Relaxed structures: Fm-3m Rh(111) on P63/mmc AuSn(10-11)

15 cells of Rh(111) on 3 of AuSn(10-11), with [4-3-1] along [1-10-1]; the film is strained by −3.1% and −3.5% in the plane and +2.0% along its normal. The learned potential PET-MAD placed the film on the substrate, for up to three pairs of terminations. DFT then relaxed up to 6 Å on each side of the interface, with the rest of the substrate held and the rest of the film rigid, and the same atoms of each slab alone.

The interface (Au24Rh90Sn24), relaxed in r2SCAN+rVV10:
138
Lattice="-6.5014 -6.7296 0 6.5014 -6.7296 0 0 0 38.4" pbc="T T F"
Au -4.337 -8.034 7.308
Au -0.002 -8.034 7.308
Au 4.332 -8.034 7.308
Sn -4.335 -5.537 8.102
Sn 0 -5.537 8.102
Sn 4.334 -5.537 8.102
Au 0 -10.588 8.416
Au -2.167 -3.858 8.416
Au 2.168 -3.858 8.416
Sn -2.168 -8.804 8.752
Sn 2.166 -8.804 8.752
Sn -0.001 -2.074 8.752
Au -0.004 -12.919 10.005
Au -2.171 -6.189 10.005
Au 2.163 -6.189 10.005
Sn 0.001 -10.412 11.332
Sn -2.166 -3.682 11.332
Sn 2.168 -3.682 11.332
Au -2.167 -8.571 11.55
Au 2.167 -8.571 11.55
Au 0 -1.841 11.55
Sn -4.335 -6.712 11.783
Sn -0.001 -6.712 11.783
Sn 4.333 -6.712 11.783
Au -2.167 -10.917 13.106
Au 2.167 -10.917 13.106
Au 0 -4.187 13.106
Sn -0.014 -1.596 14.338
Sn -2.178 -8.336 14.351
Sn 2.152 -8.349 14.379
Au -0.027 -6.496 14.675
Au 4.348 -6.479 14.692
Au -4.34 -6.465 14.755
Sn 0.003 -11.329 14.928
Sn 2.157 -4.724 14.925
Sn -2.17 -4.621 14.921
Au -4.365 -8.934 16.039
Au -0.042 -8.784 16.202
Au 4.341 -8.804 16.159
Au 0.039 -11.192 17.699
Au 2.166 -4.63 17.709
Au -2.19 -4.476 17.691
Sn -4.328 -6.534 17.792
Sn -0.137 -6.356 17.809
Sn 4.495 -6.352 17.792
Sn -2.279 -9.164 17.863
Sn 2.177 -9.203 17.906
Sn 0.044 -2.359 17.873
Rh -2.991 -7.779 20.007
Rh 0.925 -1.052 20.024
Rh -0.387 -12.294 20.124
Rh 0.911 -10.043 20.13
Rh -0.387 -7.803 20.102
Rh 2.218 -7.784 20.098
Rh 4.822 -7.803 20.075
Rh -1.682 -5.563 20.119
Rh 0.936 -5.543 20.108
Rh 3.495 -5.542 20.108
Rh -2.982 -3.31 20.126
Rh 2.219 -3.294 20.128
Rh -1.665 -10.053 20.184
Rh -4.282 -5.529 20.18
Rh -0.397 -3.328 20.192
Rh -2.985 -9.287 22.338
Rh 2.217 -9.289 22.337
Rh -4.284 -7.055 22.328
Rh -1.687 -7.057 22.321
Rh 0.913 -7.052 22.327
Rh 3.521 -7.052 22.324
Rh 6.119 -7.058 22.321
Rh 0.917 -2.559 22.342
Rh -1.685 -11.545 22.356
Rh 0.912 -11.54 22.364
Rh -0.382 -9.29 22.365
Rh -2.98 -4.81 22.365
Rh -0.383 -4.816 22.358
Rh 2.217 -4.802 22.358
Rh -1.687 -2.56 22.36
Rh 2.216 -6.309 24.549
Rh -0.386 -10.796 24.58
Rh 2.216 -10.794 24.57
Rh -1.687 -8.553 24.576
Rh 0.916 -8.55 24.573
Rh -4.285 -8.55 24.561
Rh 3.517 -8.55 24.57
Rh -5.589 -6.311 24.564
Rh -2.981 -6.311 24.562
Rh -0.384 -6.312 24.577
Rh 4.817 -6.312 24.575
Rh -1.682 -4.066 24.58
Rh 0.914 -4.066 24.577
Rh 3.519 -4.066 24.575
Rh -0.382 -1.823 24.576
Rh -0.384 -12.29 26.801
Rh -1.684 -10.047 26.801
Rh 0.917 -10.047 26.801
Rh -2.984 -7.804 26.801
Rh -0.384 -7.804 26.801
Rh 2.217 -7.804 26.801
Rh 4.817 -7.804 26.801
Rh -4.285 -5.561 26.801
Rh -1.684 -5.561 26.801
Rh 0.917 -5.561 26.801
Rh 3.517 -5.561 26.801
Rh -2.984 -3.318 26.801
Rh -0.384 -3.318 26.801
Rh 2.217 -3.318 26.801
Rh 0.917 -1.075 26.801
Rh -1.688 -11.537 29.004
Rh 0.912 -11.537 29.004
Rh -2.988 -9.294 29.004
Rh -0.388 -9.294 29.004
Rh 2.213 -9.294 29.004
Rh -4.289 -7.051 29.004
Rh -1.688 -7.051 29.004
Rh 0.912 -7.051 29.004
Rh 3.513 -7.051 29.004
Rh 6.114 -7.051 29.004
Rh -2.988 -4.808 29.004
Rh -0.388 -4.808 29.004
Rh 2.213 -4.808 29.004
Rh -1.688 -2.565 29.004
Rh 0.912 -2.565 29.004
Rh -0.387 -10.793 31.2
Rh 2.213 -10.793 31.2
Rh -4.288 -8.55 31.2
Rh -1.688 -8.55 31.2
Rh 0.913 -8.55 31.2
Rh 3.513 -8.55 31.2
Rh -5.589 -6.307 31.2
Rh -2.988 -6.307 31.2
Rh -0.387 -6.307 31.2
Rh 2.213 -6.307 31.2
Rh 4.814 -6.307 31.2
Rh -1.688 -4.064 31.2
Rh 0.913 -4.064 31.2
Rh 3.513 -4.064 31.2
Rh -0.388 -1.821 31.2

The strained slab of Fm-3m Rh(111) alone (Rh90), relaxed in r2SCAN+rVV10:
90
Lattice="-6.5014 -6.7296 0 6.5014 -6.7296 0 0 0 25.6" pbc="T T F"
Rh -0.397 -12.225 7.267
Rh -1.697 -9.982 7.267
Rh 0.904 -9.982 7.267
Rh -2.997 -7.739 7.267
Rh -0.397 -7.739 7.267
Rh 2.204 -7.739 7.267
Rh 4.805 -7.739 7.267
Rh -4.298 -5.496 7.267
Rh -1.697 -5.496 7.267
Rh 0.904 -5.496 7.267
Rh 3.504 -5.496 7.267
Rh -2.997 -3.253 7.267
Rh -0.397 -3.253 7.267
Rh 2.204 -3.253 7.267
Rh 0.904 -1.009 7.267
Rh -1.697 -11.479 9.464
Rh 0.903 -11.479 9.464
Rh -2.998 -9.236 9.464
Rh -0.397 -9.236 9.464
Rh 2.204 -9.236 9.464
Rh -4.298 -6.993 9.464
Rh -1.697 -6.993 9.464
Rh 0.903 -6.993 9.464
Rh 3.504 -6.993 9.464
Rh 6.104 -6.993 9.464
Rh -2.998 -4.749 9.464
Rh -0.397 -4.749 9.464
Rh 2.204 -4.749 9.464
Rh -1.697 -2.506 9.464
Rh 0.903 -2.506 9.464
Rh -0.397 -10.737 11.684
Rh 2.203 -10.737 11.684
Rh -4.298 -8.494 11.684
Rh -1.697 -8.494 11.684
Rh 0.903 -8.494 11.684
Rh 3.504 -8.494 11.684
Rh -5.598 -6.251 11.684
Rh -2.998 -6.251 11.684
Rh -0.397 -6.251 11.684
Rh 2.204 -6.251 11.684
Rh 4.804 -6.251 11.684
Rh -1.697 -4.008 11.684
Rh 0.903 -4.008 11.684
Rh 3.504 -4.008 11.684
Rh -0.397 -1.765 11.684
Rh -0.396 -12.233 13.915
Rh -1.697 -9.99 13.915
Rh 0.904 -9.99 13.915
Rh -2.997 -7.747 13.915
Rh -0.396 -7.747 13.915
Rh 2.204 -7.747 13.915
Rh 4.805 -7.747 13.915
Rh -4.297 -5.503 13.915
Rh -1.697 -5.503 13.915
Rh 0.904 -5.503 13.915
Rh 3.505 -5.503 13.915
Rh -2.997 -3.26 13.915
Rh -0.396 -3.26 13.915
Rh 2.204 -3.26 13.915
Rh 0.904 -1.017 13.915
Rh -1.701 -11.48 16.118
Rh 0.9 -11.48 16.118
Rh -3.001 -9.237 16.118
Rh -0.401 -9.237 16.118
Rh 2.2 -9.237 16.118
Rh -4.302 -6.994 16.118
Rh -1.701 -6.993 16.118
Rh 0.9 -6.994 16.118
Rh 3.5 -6.994 16.118
Rh 6.101 -6.994 16.118
Rh -3.001 -4.75 16.118
Rh -0.401 -4.75 16.118
Rh 2.2 -4.75 16.118
Rh -1.701 -2.507 16.118
Rh 0.9 -2.507 16.118
Rh -0.4 -10.736 18.313
Rh 2.2 -10.736 18.313
Rh -4.301 -8.492 18.313
Rh -1.701 -8.492 18.313
Rh 0.9 -8.492 18.313
Rh 3.501 -8.492 18.313
Rh -5.601 -6.249 18.313
Rh -3.001 -6.249 18.313
Rh -0.4 -6.249 18.313
Rh 2.2 -6.249 18.313
Rh 4.801 -6.249 18.313
Rh -1.701 -4.006 18.313
Rh 0.9 -4.006 18.313
Rh 3.501 -4.006 18.313
Rh -0.4 -1.763 18.313

The interface (Au24Rh90Sn24), relaxed in r2SCAN+rVV10:
138
Lattice="-6.5014 -6.7296 0 6.5014 -6.7296 0 0 0 38.4" pbc="T T F"
Sn -4.331 -5.435 7.34
Sn 0.004 -5.435 7.34
Sn 4.338 -5.435 7.34
Au 0.009 -10.283 7.648
Au -2.158 -3.554 7.648
Au 2.176 -3.554 7.648
Sn -2.158 -8.651 7.718
Sn 2.177 -8.651 7.718
Sn 0.009 -1.921 7.718
Au 0.001 -12.888 9.065
Au -2.167 -6.159 9.065
Au 2.168 -6.159 9.065
Sn 0.002 -10.399 10.446
Sn -2.165 -3.669 10.446
Sn 2.17 -3.669 10.446
Au -2.166 -8.562 10.629
Au 2.168 -8.562 10.629
Au 0.001 -1.832 10.629
Sn -4.332 -6.694 10.839
Sn 0.002 -6.694 10.839
Sn 4.337 -6.694 10.839
Au -2.167 -10.917 12.214
Au 2.167 -10.917 12.214
Au 0 -4.187 12.214
Sn 0.054 -1.718 13.538
Sn 2.169 -8.453 13.623
Sn -2.067 -8.432 13.572
Au -4.29 -6.625 13.643
Au 4.363 -6.607 13.645
Au 0.042 -6.61 13.757
Sn 0.017 -11.398 14.024
Sn -2.145 -4.673 13.977
Sn 2.142 -4.658 13.983
Au -4.203 -8.842 15.393
Au 4.466 -8.833 15.409
Au -0.004 -9.107 15.572
Sn 4.291 -6.112 16.344
Sn -4.704 -6.178 16.364
Sn -0.169 -6.464 16.573
Au -2.491 -4.492 16.718
Au 1.936 -4.481 16.766
Au -0.232 -11.284 17.543
Sn -2.463 -9.66 17.643
Sn 2.007 -9.629 17.628
Sn -0.283 -3.263 17.682
Au -0.222 -0.672 17.665
Au -2.556 -6.98 17.794
Au 2.236 -6.962 17.815
Rh -2.761 -3.985 19.574
Rh 2.401 -3.987 19.638
Rh 1.127 -10.707 19.95
Rh -0.178 -12.928 20.047
Rh -1.488 -10.705 19.974
Rh -2.798 -8.456 20.035
Rh 2.441 -8.462 20.032
Rh -0.18 -8.438 20.001
Rh -4.077 -6.195 20.021
Rh 3.722 -6.198 20.037
Rh -1.483 -1.722 19.962
Rh 1.12 -1.72 19.954
Rh -1.458 -6.195 20.08
Rh 1.1 -6.197 20.087
Rh -0.177 -4 20.108
Rh 1.129 -12.192 22.224
Rh -2.792 -9.969 22.165
Rh -0.177 -9.959 22.196
Rh 2.436 -9.972 22.157
Rh -4.083 -7.719 22.215
Rh -1.476 -7.718 22.233
Rh 1.121 -7.719 22.231
Rh 3.728 -7.721 22.22
Rh -2.781 -5.455 22.212
Rh 2.424 -5.456 22.22
Rh 5.019 -5.462 22.226
Rh -1.494 -3.226 22.199
Rh 1.137 -3.223 22.198
Rh -0.177 -0.984 22.201
Rh -0.179 -5.462 22.277
Rh -0.176 -11.45 24.437
Rh -4.078 -9.211 24.43
Rh -1.478 -9.214 24.432
Rh 1.123 -9.215 24.43
Rh 3.723 -9.211 24.428
Rh -5.38 -6.968 24.444
Rh -2.777 -6.974 24.44
Rh 2.421 -6.975 24.441
Rh 5.026 -6.968 24.444
Rh -4.077 -4.723 24.433
Rh -1.484 -4.72 24.448
Rh 1.129 -4.719 24.448
Rh 3.724 -4.724 24.435
Rh -0.177 -2.48 24.436
Rh -0.177 -6.971 24.466
Rh -0.177 -12.952 26.67
Rh -1.477 -10.709 26.67
Rh 1.124 -10.709 26.67
Rh -2.777 -8.466 26.67
Rh -0.177 -8.466 26.67
Rh 2.424 -8.466 26.67
Rh -4.078 -6.223 26.67
Rh -1.477 -6.223 26.67
Rh 1.124 -6.223 26.67
Rh 3.724 -6.223 26.67
Rh -2.777 -3.98 26.67
Rh -0.177 -3.98 26.67
Rh 2.424 -3.98 26.67
Rh -1.477 -1.736 26.67
Rh 1.124 -1.736 26.67
Rh 1.119 -12.199 28.873
Rh -2.782 -9.956 28.873
Rh -0.181 -9.956 28.873
Rh 2.42 -9.956 28.873
Rh -4.082 -7.713 28.873
Rh -1.481 -7.713 28.873
Rh 1.119 -7.713 28.873
Rh 3.72 -7.713 28.873
Rh -2.782 -5.47 28.873
Rh -0.181 -5.47 28.873
Rh 2.42 -5.47 28.873
Rh 5.02 -5.47 28.873
Rh -1.481 -3.227 28.873
Rh 1.119 -3.227 28.873
Rh -0.181 -0.983 28.873
Rh -0.181 -11.455 31.069
Rh -4.081 -9.212 31.069
Rh -1.481 -9.212 31.069
Rh 1.12 -9.212 31.069
Rh 3.72 -9.212 31.069
Rh -5.382 -6.969 31.069
Rh -2.781 -6.969 31.069
Rh -0.181 -6.969 31.069
Rh 2.42 -6.969 31.069
Rh 5.021 -6.969 31.069
Rh -4.081 -4.726 31.069
Rh -1.481 -4.726 31.069
Rh 1.12 -4.726 31.069
Rh 3.72 -4.726 31.069
Rh -0.181 -2.482 31.069
